CdTlPSe (R3m)

This crystal was modelled from CdInPSe (R3m; itself a constructed crystal) by replacing In by Tl.

Method
The geometry is from r2SCAN (VASP, 450 eV cutoff) under symmetry constraints. Single-point runs followed with the hybrid HSE06 (VASP). Values from PBEsol (Quantum ESPRESSO) follow a separate relaxation.

Computing times, on virtual CPUs of a shared Intel Xeon server
Method | k-points | One run
r2SCAN (VASP) | 8×8×8 | not given
PBEsol (Quantum ESPRESSO) | 8×8×8 | 5.6 min on 2 CPUs
mBJ (VASP) | 8×8×8 | not given
B3PW91 (VASP) | 5×5×5 | not given
HSE06 (VASP) | 5×5×5 | not given
One run is the wall time to compute the 4-atom cell from scratch, at fixed geometry with those k-points, plus any analysis of its bands, orbitals and charges, which differs between methods.

Spin-orbit coupling is left out of the properties listed below, though the crystal holds Tl. The formation energy's elemental references include orthorhombic P.

Properties
Property | Method and value
Band gap (eV) | r2SCAN gives 0.08, HSE06 gives 0.27, PBEsol gives 0.02
Formation energy (eV/atom) | r2SCAN gives −0.280, PBEsol gives −0.155
Volume per atom (Å³) | r2SCAN gives 28.31, PBEsol gives 27.66
Bulk modulus (GPa) | PBEsol gives 53
Shear modulus (GPa) | PBEsol gives 20
Debye temperature from elasticity (K) | PBEsol gives 196

The r2SCAN gap is so narrow that the bands may be crossed or inverted. The hybrid B3PW91 in the program VASP disagrees on the band gap, giving 0.58 eV.

Stability
At 0 K, PBEsol finds no imaginary vibration at the zone centre.

Structure
data_CdTlPSe
_symmetry_space_group_name_H-M 'R3m'
_symmetry_Int_Tables_number 160
_cell_length_a 4.299
_cell_length_b 4.299
_cell_length_c 21.223
_cell_angle_alpha 90
_cell_angle_beta 90
_cell_angle_gamma 120
loop_
_atom_site_label
_atom_site_fract_x
_atom_site_fract_y
_atom_site_fract_z
P1 0 0 0.12
Se1 0 0 0.6198
Cd1 0 0 0.9994
Tl1 0 0 0.4896

Tl has 3 P at 2.60 and 1 Se at 2.76 Å; Cd has 1 P at 2.56 and 3 Se at 2.67 Å.